Relaxed structures: Ia-3 Pr2O3(110) on I-42d CuGaS2(101)

1 cell of Pr2O3(110) on 3 of CuGaS2(101), with [1-11] along [1-3-1]; the film is strained by +4.6% and +0.4% in the plane and −2.5% along its normal. The learned potential PET-MAD placed the film on the substrate, for up to three pairs of terminations. DFT then relaxed up to 6 Å on each side of the interface, with the rest of the substrate held and the rest of the film rigid, and the same atoms of each slab alone.

The interface (30 Cu, 30 Ga, 60 O, 40 Pr and 60 S atoms), relaxed in r2SCAN+rVV10:
220
Lattice="7.9583 5.8653 0 -7.9583 5.8653 0 0 0 56" pbc="T T F"
S -1.647 1.563 6.926
S -4.299 7.428 6.926
S 1.006 7.428 6.926
Cu -0.073 0.267 7.481
Cu -2.726 6.132 7.481
Cu 2.58 6.132 7.481
Cu -0.305 2.854 8.133
Cu -2.958 8.719 8.133
Cu 2.348 8.719 8.133
S -6.537 4.95 8.433
S -1.231 4.95 8.433
S 4.074 4.95 8.433
Ga -5.22 6.821 8.884
Ga 0.085 6.821 8.884
Ga 5.391 6.821 8.884
S 1.361 2.685 9.589
S -1.292 8.55 9.589
S 4.013 8.55 9.589
Ga -2.66 4.486 10.179
Ga 2.645 4.486 10.179
Ga -0.008 10.351 10.179
S -3.987 6.245 10.763
S 1.318 6.245 10.763
S 6.624 6.245 10.763
Cu 0.001 2.138 11.34
Cu -2.652 8.004 11.34
Cu 2.654 8.004 11.34
S -1.324 3.899 11.94
S 3.982 3.899 11.94
S 1.329 9.764 11.94
Cu -5.306 5.665 12.531
Cu 0 5.665 12.531
Cu 5.306 5.665 12.531
S 1.326 1.565 13.12
S -1.326 7.43 13.12
S 3.979 7.43 13.12
Ga -2.653 3.332 13.714
Ga 2.653 3.332 13.714
Ga 0 9.197 13.714
S -3.982 5.098 14.306
S 1.324 5.098 14.306
S 6.629 5.098 14.306
Ga 0 0.999 14.897
Ga -2.653 6.865 14.897
Ga 2.653 6.865 14.897
S -1.326 2.767 15.491
S -3.979 8.632 15.491
S 1.326 8.632 15.491
Cu -5.306 4.532 16.08
Cu 0 4.532 16.08
Cu 5.306 4.532 16.08
S -6.629 6.298 16.672
S -1.324 6.298 16.672
S 3.982 6.298 16.672
Cu -2.653 2.199 17.263
Cu 2.653 2.199 17.263
Cu 0 8.065 17.263
S -3.979 3.964 17.852
S 1.326 3.964 17.852
S -1.326 9.83 17.852
Ga -2.653 5.732 18.446
Ga 2.653 5.732 18.446
Ga 0 11.597 18.446
S -1.329 1.633 19.038
S -3.982 7.498 19.038
S 1.324 7.498 19.038
Ga 0 3.399 19.629
Ga -2.653 9.264 19.629
Ga 2.653 9.264 19.629
S -6.632 5.166 20.223
S -1.326 5.166 20.223
S 3.979 5.166 20.223
Cu -5.306 6.931 20.812
Cu 0 6.932 20.812
Cu 5.306 6.931 20.812
S 1.329 2.832 21.404
S -1.324 8.698 21.404
S 3.982 8.698 21.404
Cu -2.653 4.599 21.995
Cu 2.653 4.599 21.995
Cu 0 10.464 21.995
S -3.979 6.364 22.584
S 1.326 6.364 22.584
S 6.632 6.364 22.584
Ga 0 2.266 23.178
Ga -2.653 8.131 23.178
Ga 2.653 8.131 23.178
S -1.329 4.032 23.769
S 3.977 4.032 23.769
S 1.324 9.898 23.769
Ga -5.29 5.788 24.36
Ga 0.003 5.806 24.364
Ga 5.314 5.793 24.352
S 1.344 1.683 24.949
S -1.312 7.574 24.949
S 3.963 7.553 24.961
Cu 2.63 3.47 25.535
Cu -2.647 3.433 25.604
Cu 0.016 9.333 25.572
S -3.971 5.222 26.139
S 1.359 5.266 26.117
S 6.651 5.266 26.116
Cu -2.605 6.964 26.73
Cu 0.171 1.016 26.811
Cu 2.606 7.085 26.78
S -1.125 2.856 27.189
S -3.943 8.742 27.239
S 1.274 8.827 27.422
Ga 5.237 4.7 27.806
Ga 0.08 4.702 27.932
Ga -5.306 4.729 27.964
Ga -3.057 2.544 28.197
S -1.266 6.461 28.509
S 3.928 6.439 28.574
S -6.502 6.478 28.648
Ga 2.922 2.403 29.18
Ga -0.165 8.419 29.192
S 1.317 3.942 29.611
S -3.898 3.992 29.608
S -1.562 10.098 29.626
O -4.241 7.82 30.752
O 0.205 8.129 30.942
Pr 1.577 6.265 31.36
Pr -2.243 6.359 31.409
O -0.152 1.4 31.648
Pr 5.715 6.403 31.551
Pr -6.006 6.382 31.75
O 3.591 5.359 31.867
O -0.31 5.212 32.082
O -3.925 5.204 32.195
Pr 4.013 3.507 33.088
O -2.488 2.186 33.164
O 1.865 7.625 33.233
Pr -0.247 3.107 33.257
O 6.107 4.917 33.279
O -2.217 7.701 33.329
Pr -0.148 8.987 33.293
O 2.058 2.139 33.451
O -6.532 4.86 33.496
Pr -4.441 3.494 33.641
O -0.133 4.898 35.04
O 3.609 4.754 35.063
Pr 5.519 6.409 35.095
O -4.03 5.234 35.268
Pr -6.175 6.422 35.327
Pr 1.775 6.369 35.3
O -0.376 1.774 35.366
Pr -1.939 6.391 35.475
O -0.031 8.015 35.475
O 3.715 7.884 35.644
Pr 0.021 3.493 37.018
O -6.388 4.764 37.061
O 5.861 5.155 37.08
O 2.104 2.057 37.187
Pr -4.158 3.819 37.232
Pr 3.79 3.814 37.248
O -2.501 7.914 37.301
O -1.968 4.773 37.416
O 1.702 5.168 37.408
Pr -0.405 9.329 37.466
O -0.38 2.128 38.944
Pr -6.39 6.392 38.944
O 3.848 7.906 38.856
O -0.054 7.609 39.074
Pr -2.191 6.403 39.174
Pr 5.766 6.405 39.173
O -4.337 5.204 39.277
O 3.953 4.819 39.4
Pr 2.008 6.422 39.406
O -0.281 10.772 39.49
O 1.868 1.784 40.94
Pr -3.979 3.481 40.879
O -2.418 8.036 40.927
O -1.885 4.891 41.048
Pr -0.219 3.131 41.099
Pr -0.232 8.995 41.111
O 1.465 4.892 41.163
O -2.287 1.785 41.268
Pr 3.553 3.457 41.328
O 2.001 8.054 41.284
O -0.132 10.775 42.725
O -4.361 4.812 42.818
Pr -2.405 6.388 42.815
O 3.934 5.208 42.927
Pr -6.171 6.406 43.036
Pr 1.788 6.413 43.039
O -0.364 7.607 43.151
O -0.02 2.131 43.258
Pr 5.982 6.421 43.263
O -4.254 7.902 43.348
O 1.567 4.766 44.823
O -2.079 5.132 44.845
Pr 0.022 9.375 44.79
O 2.112 7.922 44.922
Pr -4.188 3.798 44.994
Pr 3.8 3.807 44.993
O -2.493 2.064 45.055
Pr -0.433 3.447 45.186
O 5.979 4.813 45.172
O -6.262 5.206 45.195
Pr 1.601 6.379 46.737
O -4.052 7.907 46.688
O -0.347 7.965 46.686
O -0.087 1.794 46.949
Pr -2.168 6.378 46.998
O 3.607 5.125 47.058
Pr 5.697 6.397 47.079
O -4.009 4.785 47.202
Pr -5.971 6.401 47.303
O -0.238 4.851 47.368
O 6.132 4.682 48.531
Pr 4.096 3.343 48.634
O 2.014 7.749 48.585
O -2.389 2.371 48.759
Pr -0.183 3.116 48.841
Pr -0.201 8.987 48.774
O -6.402 4.768 48.858
O 1.948 2.421 48.984
Pr -4.46 3.461 49.031
O -2.183 7.623 48.986

The strained slab of Ia-3 Pr2O3(110) alone (60 O and 40 Pr atoms), relaxed in r2SCAN+rVV10:
100
Lattice="7.9583 5.8653 0 -7.9583 5.8653 0 0 0 32" pbc="T T F"
O -4.032 7.843 7.09
O -0.273 7.977 7.161
O -0.026 1.388 7.332
Pr 1.471 6.423 7.256
O 3.62 5.425 7.442
Pr 5.8 6.404 7.464
Pr -2.186 6.517 7.468
Pr -5.801 6.469 7.623
O -3.904 4.928 7.703
O -0.149 5.025 7.79
Pr 3.999 3.542 8.853
O -2.417 2.123 9.016
Pr -0.172 3.074 9.128
O 6.098 4.926 9.128
O 1.896 7.63 9.114
Pr -0.152 9.014 9.242
O 2.06 2.159 9.384
O -6.447 4.886 9.359
O -2.258 7.699 9.439
Pr -4.4 3.527 9.462
O -0.102 4.87 10.878
O 3.626 4.792 10.952
Pr 5.522 6.403 11.002
O -3.985 5.214 11.104
Pr -6.149 6.415 11.211
Pr 1.81 6.364 11.206
O -0.352 1.747 11.267
Pr -1.903 6.394 11.422
O 0.023 7.984 11.42
O 3.754 7.889 11.516
Pr 0.04 3.482 12.909
O -6.369 4.753 12.951
O 5.88 5.144 12.971
O 2.124 2.045 13.078
Pr -4.139 3.808 13.123
Pr 3.81 3.803 13.139
O -2.481 7.903 13.192
O -1.949 4.762 13.307
O 1.721 5.157 13.299
Pr -0.386 9.318 13.356
O 3.867 7.895 14.747
O -0.36 2.116 14.835
Pr -6.371 6.381 14.834
O -0.034 7.598 14.964
Pr -2.172 6.392 15.065
Pr 5.786 6.393 15.063
O -4.317 5.193 15.167
O 3.972 4.807 15.29
Pr 2.027 6.411 15.297
O -0.262 10.76 15.38
O 1.887 1.772 16.831
Pr -3.96 3.47 16.769
O -2.399 8.025 16.818
O -1.866 4.88 16.939
Pr -0.2 3.12 16.99
Pr -0.213 8.984 17.002
O 1.485 4.881 17.053
O -2.267 1.774 17.159
Pr 3.572 3.446 17.219
O 2.02 8.042 17.174
O -0.113 10.764 18.616
O -4.341 4.801 18.709
Pr -2.386 6.377 18.705
O 3.953 5.197 18.818
Pr -6.151 6.394 18.927
Pr 1.808 6.402 18.93
O -0.345 7.596 19.041
O -0.001 2.119 19.148
Pr 6.001 6.41 19.154
O -4.234 7.891 19.239
O 1.586 4.755 20.714
O -2.06 5.121 20.736
Pr 0.042 9.364 20.681
O 2.131 7.911 20.812
O -2.474 2.052 20.946
Pr -4.169 3.786 20.884
Pr 3.819 3.796 20.884
Pr -0.414 3.436 21.077
O 5.999 4.802 21.063
O -6.243 5.195 21.086
Pr 1.621 6.367 22.628
O -4.032 7.896 22.579
O -0.328 7.954 22.577
O -0.067 1.782 22.84
O 3.627 5.113 22.949
Pr -2.149 6.367 22.889
Pr 5.717 6.386 22.97
O -3.989 4.773 23.093
Pr -5.951 6.39 23.194
O -0.219 4.839 23.259
O 6.151 4.671 24.422
Pr 4.116 3.332 24.525
O 2.034 7.738 24.475
O -2.37 2.36 24.649
Pr -0.164 3.105 24.732
O -6.383 4.757 24.748
Pr -0.181 8.976 24.665
O 1.967 2.41 24.875
Pr -4.441 3.45 24.922
O -2.164 7.612 24.877

The interface (30 Cu, 30 Ga, 60 O, 40 Pr and 60 S atoms), relaxed in r2SCAN+rVV10:
220
Lattice="7.9583 5.8653 0 -7.9583 5.8653 0 0 0 56" pbc="T T F"
S -1.647 1.563 6.969
S -4.299 7.428 6.969
S 1.006 7.428 6.969
Cu -0.073 0.267 7.523
Cu -2.726 6.132 7.523
Cu 2.58 6.132 7.523
Cu -0.305 2.854 8.175
Cu -2.958 8.719 8.175
Cu 2.348 8.719 8.175
S -6.537 4.95 8.475
S -1.231 4.95 8.475
S 4.074 4.95 8.475
Ga -5.22 6.821 8.926
Ga 0.085 6.821 8.926
Ga 5.391 6.821 8.926
S 1.361 2.685 9.632
S -1.292 8.55 9.632
S 4.013 8.55 9.632
Ga -2.66 4.486 10.221
Ga 2.645 4.486 10.221
Ga -0.008 10.351 10.221
S -3.987 6.245 10.806
S 1.318 6.245 10.806
S 6.624 6.245 10.806
Cu 0.001 2.138 11.383
Cu -2.652 8.004 11.383
Cu 2.654 8.004 11.383
S -1.324 3.899 11.982
S 3.982 3.899 11.982
S 1.329 9.764 11.982
Cu -5.306 5.665 12.574
Cu 0 5.665 12.574
Cu 5.306 5.665 12.574
S 1.326 1.565 13.163
S -1.326 7.43 13.163
S 3.979 7.43 13.163
Ga -2.653 3.332 13.757
Ga 2.653 3.332 13.757
Ga 0 9.197 13.757
S -3.982 5.098 14.348
S 1.324 5.098 14.348
S 6.629 5.098 14.348
Ga 0 0.999 14.94
Ga -2.653 6.865 14.94
Ga 2.653 6.865 14.94
S -1.326 2.767 15.533
S -3.979 8.632 15.533
S 1.326 8.632 15.533
Cu -5.306 4.532 16.123
Cu 0 4.532 16.123
Cu 5.306 4.532 16.123
S -6.629 6.298 16.714
S -1.324 6.298 16.714
S 3.982 6.298 16.714
Cu -2.653 2.199 17.306
Cu 2.653 2.199 17.306
Cu 0 8.065 17.306
S -3.979 3.964 17.895
S 1.326 3.964 17.895
S -1.326 9.83 17.895
Ga -2.653 5.732 18.489
Ga 2.653 5.732 18.489
Ga 0 11.597 18.489
S -1.329 1.633 19.08
S -3.982 7.498 19.08
S 1.324 7.498 19.08
Ga 0 3.399 19.672
Ga -2.653 9.264 19.672
Ga 2.653 9.264 19.672
S -6.632 5.166 20.265
S -1.326 5.166 20.265
S 3.979 5.166 20.265
Cu -5.306 6.931 20.855
Cu 0 6.932 20.855
Cu 5.306 6.931 20.855
S 1.329 2.832 21.446
S -1.324 8.698 21.446
S 3.982 8.698 21.446
Cu -2.653 4.599 22.038
Cu 2.653 4.599 22.038
Cu 0 10.464 22.038
S -3.979 6.364 22.627
S 1.326 6.364 22.627
S 6.632 6.364 22.627
Ga 0 2.266 23.22
Ga -2.653 8.131 23.22
Ga 2.653 8.131 23.22
S -1.329 4.032 23.812
S 3.977 4.032 23.812
S 1.324 9.898 23.812
Ga -5.294 5.789 24.4
Ga 0 5.808 24.411
Ga 5.316 5.795 24.393
S 1.341 1.695 24.973
S -1.326 7.567 24.997
S 3.986 7.569 25.005
Cu 2.574 3.514 25.535
Cu 0.04 9.292 25.623
Cu -2.632 3.458 25.69
S 6.711 5.265 26.125
S -4.032 5.212 26.205
S 1.353 5.304 26.177
Cu 0.143 1.078 26.815
Cu -2.656 6.948 26.753
Cu 2.647 7.107 26.839
S -3.982 8.758 27.193
S -1.111 2.906 27.305
S 1.273 8.818 27.498
Ga 5.314 4.614 27.771
Ga 0.116 4.754 28.037
Ga -5.393 4.8 28.054
Ga -3.071 2.584 28.283
S -1.353 6.397 28.529
S 4.048 6.398 28.552
S -6.52 6.652 28.669
Ga 2.972 2.586 29.197
Ga -0.107 8.213 29.272
S -1.645 9.811 29.622
S -4 4.006 29.654
S 1.456 4.238 29.762
O -4.096 7.968 30.705
O 0.321 7.639 30.943
Pr 6.554 6.319 31.249
Pr 2.491 6.742 31.375
Pr -2.171 6.356 31.52
O 0.591 10.817 31.549
Pr -5.879 6.638 31.671
O 4.61 7.464 31.781
O 0.02 1.953 31.976
O -4.076 5.385 32.202
O 2.431 5.046 32.895
Pr 0.098 9.264 33.016
O -1.46 4.739 33.088
O 6.124 5.013 33.095
Pr -3.552 3.422 33.256
Pr 4.262 3.554 33.256
O -1.875 7.784 33.319
O 2.178 8.066 33.317
Pr 0.566 3.542 33.514
O 2.525 2.023 33.64
Pr 2.597 6.443 35.011
O 0.458 10.549 35.023
O -3.815 5.113 35.127
Pr -1.676 6.077 35.186
Pr 6.352 6.084 35.205
O 4.654 7.825 35.206
O 0.004 1.99 35.322
O 4.211 4.684 35.329
O 0.56 5.175 35.393
Pr -5.845 6.404 35.46
O -1.569 7.864 36.838
Pr -3.848 3.512 36.925
O 2.162 7.776 36.925
O 2.488 2.295 37.055
Pr 0.35 3.501 37.156
Pr 0.35 9.365 37.154
O -1.795 4.7 37.258
Pr 4.55 3.482 37.387
O 6.495 5.086 37.381
O -5.698 4.998 37.471
O 0.124 1.868 38.908
Pr -1.437 6.423 38.86
O 4.409 8.12 38.922
O 0.657 5.013 39.029
O 4.007 5.012 39.144
Pr -5.649 6.774 39.093
Pr 2.322 6.773 39.08
O 0.255 8.119 39.25
Pr 6.094 6.447 39.309
O -3.416 7.716 39.265
O -5.549 4.995 40.706
Pr 0.137 3.516 40.796
O -1.819 5.092 40.799
O -1.483 10.561 40.908
Pr -3.629 3.498 41.017
Pr 4.33 3.491 41.02
O 2.177 2.297 41.132
O 2.522 7.773 41.239
Pr 0.565 9.348 41.245
O -1.712 2.002 41.329
Pr -5.396 6.411 42.729
O 0.444 4.749 42.791
O 4.112 5.14 42.772
Pr 6.342 6.085 42.944
O -3.312 7.848 42.898
Pr -1.626 6.09 42.959
O 0.041 7.855 43.013
O -3.715 4.736 43.119
O 0.573 10.996 43.127
Pr 2.136 6.44 43.177
O -1.584 1.993 44.611
O 2.166 1.906 44.685
Pr 4.098 3.493 44.695
Pr 0.366 3.503 44.907
O 2.509 8.137 44.863
Pr 0.353 9.342 44.916
O 6.17 4.683 44.982
Pr -3.378 3.474 45.11
O 2.28 5.024 45.215
O -1.463 5.078 45.157
Pr 6.537 6.369 46.671
O -3.52 8.042 46.688
O 0.134 7.753 46.76
O 0.639 10.854 46.779
Pr -5.62 6.708 46.869
O 0.287 2.256 47.016
Pr 2.337 6.755 46.997
O -3.913 4.932 47.052
O 4.575 7.791 47.13
Pr -1.79 6.331 47.269
O 2.281 4.841 48.374
O 6.074 4.951 48.422
Pr 0.039 9.305 48.559
Pr 4.351 3.375 48.685
O -1.464 4.424 48.736
Pr -3.64 3.472 48.753
O 2.233 8.485 48.819
O 2.448 1.918 48.93
Pr 0.666 3.411 48.948
O -1.729 7.91 49.006

The strained slab of Ia-3 Pr2O3(110) alone (60 O and 40 Pr atoms), relaxed in r2SCAN+rVV10:
100
Lattice="7.9583 5.8653 0 -7.9583 5.8653 0 0 0 32" pbc="T T F"
O -3.651 8.243 7.141
Pr 6.633 6.552 7.182
O 0.168 7.586 7.188
O 0.606 11.098 7.29
Pr -5.608 6.899 7.413
Pr 2.335 6.908 7.408
O 4.545 7.654 7.425
O 0.155 2.26 7.573
O -3.993 5.324 7.633
Pr -1.974 6.663 7.569
O 2.394 5.117 8.795
Pr 0.134 9.447 8.818
O 6.14 5.198 8.949
Pr -3.538 3.597 9.058
Pr 4.307 3.607 9.146
O -1.451 4.829 9.086
O 2.219 8.232 9.245
Pr 0.569 3.617 9.437
O 2.515 2.028 9.488
O -1.783 7.955 9.478
Pr 2.618 6.537 10.945
O 0.451 10.633 10.928
O -3.84 5.197 10.96
Pr -1.648 6.146 11.138
Pr 6.331 6.154 11.146
O 4.67 7.921 11.087
O 0.007 2.064 11.196
O 4.212 4.828 11.298
O 0.599 5.232 11.325
Pr -5.86 6.467 11.358
Pr -3.843 3.582 12.838
O 2.167 7.847 12.838
O -1.564 7.934 12.751
O 2.493 2.366 12.968
Pr 0.355 3.572 13.068
Pr 0.355 9.435 13.067
O -1.79 4.771 13.171
Pr 4.555 3.553 13.3
O 6.5 5.156 13.294
O -5.693 5.068 13.384
O 0.129 1.939 14.821
Pr -1.432 6.494 14.773
O 4.414 8.191 14.835
O 0.662 5.083 14.942
Pr -5.644 6.845 15.005
Pr 2.327 6.844 14.993
O 4.012 5.083 15.057
Pr 6.099 6.518 15.222
O -3.411 7.787 15.178
O 0.26 8.19 15.163
O -5.544 5.065 16.619
Pr 0.142 3.586 16.709
O -1.814 5.162 16.712
O -1.478 10.632 16.822
Pr -3.624 3.569 16.93
Pr 4.335 3.562 16.933
O 2.182 2.368 17.045
O -1.707 2.073 17.242
O 2.527 7.844 17.152
Pr 0.57 9.419 17.157
Pr -5.391 6.482 18.642
O 0.449 4.82 18.704
O 4.117 5.21 18.685
O -3.307 7.918 18.811
Pr -1.621 6.16 18.872
Pr 6.347 6.155 18.857
O 0.046 7.926 18.925
O -3.71 4.807 19.032
O 0.578 11.067 19.04
Pr 2.141 6.511 19.09
O -1.579 2.064 20.524
O 2.171 1.977 20.598
Pr 4.104 3.564 20.608
Pr 0.372 3.574 20.82
O 2.514 8.208 20.776
Pr 0.358 9.413 20.828
O 6.175 4.753 20.895
Pr -3.373 3.544 21.023
O -1.458 5.149 21.07
O 2.285 5.095 21.128
Pr 6.542 6.44 22.584
O -3.515 8.113 22.601
O 0.139 7.824 22.673
O 0.644 10.924 22.692
Pr -5.615 6.778 22.782
O 0.292 2.327 22.928
Pr 2.342 6.826 22.91
O -3.908 5.003 22.965
O 4.58 7.862 23.043
Pr -1.785 6.402 23.182
O 2.286 4.912 24.287
O 6.079 5.022 24.335
Pr 0.044 9.375 24.472
Pr 4.356 3.446 24.598
O -1.46 4.495 24.648
Pr -3.635 3.542 24.666
O 2.238 8.556 24.732
O 2.453 1.989 24.843
Pr 0.671 3.482 24.861
O -1.724 7.981 24.919

The interface (30 Cu, 30 Ga, 60 O, 40 Pr and 60 S atoms), relaxed in r2SCAN+rVV10:
220
Lattice="7.9583 5.8653 0 -7.9583 5.8653 0 0 0 56" pbc="T T F"
S -6.631 5.031 6.925
S -1.326 5.031 6.925
S 3.98 5.031 6.925
S 1.266 2.735 7.913
S -1.387 8.601 7.913
S 3.919 8.601 7.913
Ga -5.686 6.636 8.051
Ga -0.381 6.636 8.051
Ga 4.925 6.636 8.051
Ga -2.661 4.394 8.605
Ga 2.645 4.394 8.605
Ga -0.008 10.259 8.605
S -3.904 6.236 9.334
S 1.401 6.236 9.334
S 6.707 6.236 9.334
Cu 0.099 2.175 9.794
Cu -2.554 8.04 9.794
Cu 2.752 8.04 9.794
S -1.339 3.873 10.435
S 3.967 3.873 10.435
S 1.314 9.738 10.435
Cu -5.339 5.646 11.016
Cu -0.033 5.646 11.016
Cu 5.272 5.646 11.016
S 1.327 1.569 11.628
S -1.326 7.435 11.628
S 3.98 7.435 11.628
Ga -2.653 3.332 12.217
Ga 2.653 3.332 12.217
Ga 0 9.197 12.217
S -3.982 5.098 12.809
S 1.324 5.098 12.809
S 6.629 5.098 12.809
Ga 0 0.999 13.4
Ga -2.653 6.865 13.4
Ga 2.653 6.865 13.4
S -1.326 2.767 13.994
S -3.979 8.632 13.994
S 1.326 8.632 13.994
Cu -5.306 4.532 14.583
Cu 0 4.532 14.583
Cu 5.306 4.532 14.583
S -6.629 6.298 15.175
S -1.324 6.298 15.175
S 3.982 6.298 15.175
Cu -2.653 2.199 15.766
Cu 2.653 2.199 15.766
Cu 0 8.065 15.766
S -3.979 3.964 16.355
S 1.326 3.964 16.355
S -1.326 9.83 16.355
Ga -2.653 5.732 16.949
Ga 2.653 5.732 16.949
Ga 0 11.597 16.949
S -1.329 1.633 17.541
S -3.982 7.498 17.541
S 1.324 7.498 17.541
Ga 0 3.399 18.132
Ga -2.653 9.264 18.132
Ga 2.653 9.264 18.132
S -6.632 5.166 18.726
S -1.326 5.166 18.726
S 3.979 5.166 18.726
Cu -5.306 6.931 19.315
Cu 0 6.932 19.315
Cu 5.306 6.931 19.315
S 1.329 2.832 19.907
S -1.324 8.698 19.907
S 3.982 8.698 19.907
Cu -2.653 4.599 20.498
Cu 2.653 4.599 20.498
Cu 0 10.464 20.498
S -3.979 6.364 21.087
S 1.326 6.364 21.087
S 6.632 6.364 21.087
Ga 0 2.266 21.681
Ga -2.653 8.131 21.681
Ga 2.653 8.131 21.681
S -1.329 4.032 22.273
S 3.977 4.032 22.273
S 1.324 9.898 22.273
Ga -5.306 5.798 22.864
Ga 0 5.798 22.864
Ga 5.306 5.799 22.864
S 1.326 1.701 23.458
S -1.326 7.566 23.458
S 3.979 7.566 23.458
Cu -2.653 3.466 24.047
Cu 2.653 3.466 24.047
Cu 0 9.331 24.047
S 1.353 5.239 24.626
S 6.658 5.239 24.631
S -4.004 5.201 24.664
Cu -2.664 6.963 25.22
Cu 2.663 6.995 25.249
Cu 0.095 1.083 25.323
S -1.259 2.9 25.727
S -3.987 8.734 25.8
S 1.317 8.761 25.774
Ga 0.068 4.614 26.411
Ga 5.321 4.625 26.379
Ga -5.324 4.627 26.464
S 4.088 6.462 26.938
S -1.302 6.375 26.955
S -6.627 6.353 27.189
Ga -2.518 2.358 27.539
Ga -0.037 8.214 27.522
Ga 2.718 2.303 27.644
S 1.387 4.098 28.217
Cu 2.321 6.145 28.175
S -1.344 9.975 28.184
S -4.003 3.968 28.264
Cu -2.978 5.951 28.312
Cu 0.169 11.546 29.098
S -1.163 1.744 29.158
S 1.093 7.634 29.331
S -3.956 7.609 29.43
Cu 5.068 3.753 29.705
Cu 3.182 8.446 29.858
Cu -0.299 3.392 30.147
O 0.2 11.119 31.048
O 4.332 4.636 31.187
Pr -1.366 6.4 31.247
Pr 2.243 5.867 31.441
Pr -5.54 5.984 31.378
O 3.87 7.637 31.448
O 0.113 4.6 31.45
Pr 5.975 6.299 31.576
O -3.298 5.245 31.756
O 0.653 7.245 32.287
O 2.305 1.851 32.861
O -1.949 7.747 32.997
Pr 0.083 9.305 33.017
O -1.585 2.168 33.162
Pr -3.659 3.408 33.169
Pr 4.237 3.375 33.252
O -5.816 4.627 33.294
Pr 0.476 3.332 33.499
O 2.415 4.885 33.543
O 6.136 4.928 33.535
Pr -5.479 6.31 34.982
O 3.952 7.635 34.99
O 0.251 8.152 35.071
O -3.432 4.923 35.163
O -0.14 4.922 35.208
Pr -1.776 6.71 35.181
Pr 6.157 6.697 35.2
Pr 1.902 6.399 35.348
O -3.876 8.025 35.34
O 0.457 1.766 35.366
O 6.216 4.923 36.807
Pr -4.022 3.41 36.894
O -5.97 5.011 36.895
O 2.314 4.627 37.025
Pr 0.177 3.421 37.125
Pr 0.177 9.287 37.123
O -1.968 2.222 37.227
Pr 4.376 3.44 37.357
O -1.637 7.701 37.35
O 2.087 7.789 37.44
Pr 6.347 6.364 38.829
O -3.722 4.667 38.891
O -0.05 5.054 38.878
O 0.483 1.909 38.999
Pr -5.809 6.014 39.05
Pr 2.136 6.013 39.062
O -4.125 7.775 39.114
O 4.369 5.071 39.235
O 0.082 10.533 39.219
Pr -2.037 6.34 39.279
O 2.236 7.792 40.676
O -1.992 1.83 40.769
Pr -0.037 3.406 40.766
O -1.656 8.091 40.878
Pr -3.803 3.423 40.987
Pr 4.157 3.43 40.99
O 2.004 4.624 41.101
O -5.61 5.014 41.208
Pr 0.392 9.304 41.214
O -1.885 4.92 41.299
Pr 2.389 6.376 42.699
O -4.02 7.647 42.741
O 0.271 2.172 42.761
O 4.473 4.939 42.868
Pr -1.79 6.702 42.913
Pr 6.158 6.697 42.929
O -0.132 10.797 42.982
Pr -5.996 6.347 43.146
O 0.4 7.656 43.097
O 4.07 8.051 43.089
O -1.758 4.929 44.58
Pr 3.925 3.429 44.665
O 1.993 5.016 44.654
O -5.623 4.65 44.833
Pr 0.193 3.418 44.876
Pr 0.179 9.31 44.885
O -1.962 8.104 44.952
O -1.637 1.843 45.127
Pr -3.551 3.448 45.08
O 2.106 1.897 45.185
Pr -1.595 6.418 46.641
O 4.265 4.745 46.658
O 0.465 7.799 46.748
O -0.039 10.899 46.73
Pr 2.165 6.079 46.838
O 0.114 4.666 46.985
Pr -5.795 6.032 46.966
O 3.872 7.855 47.022
O -3.557 4.996 47.099
Pr 5.995 6.456 47.238
O 2.107 2.081 48.344
O -2.058 7.836 48.392
Pr -0.134 9.348 48.529
O -1.638 2.498 48.705
Pr -3.813 3.45 48.722
Pr 4.177 3.546 48.655
O 2.06 10.167 48.788
Pr 0.493 3.511 48.917
O 2.274 5.003 48.9
O 6.055 4.877 48.975
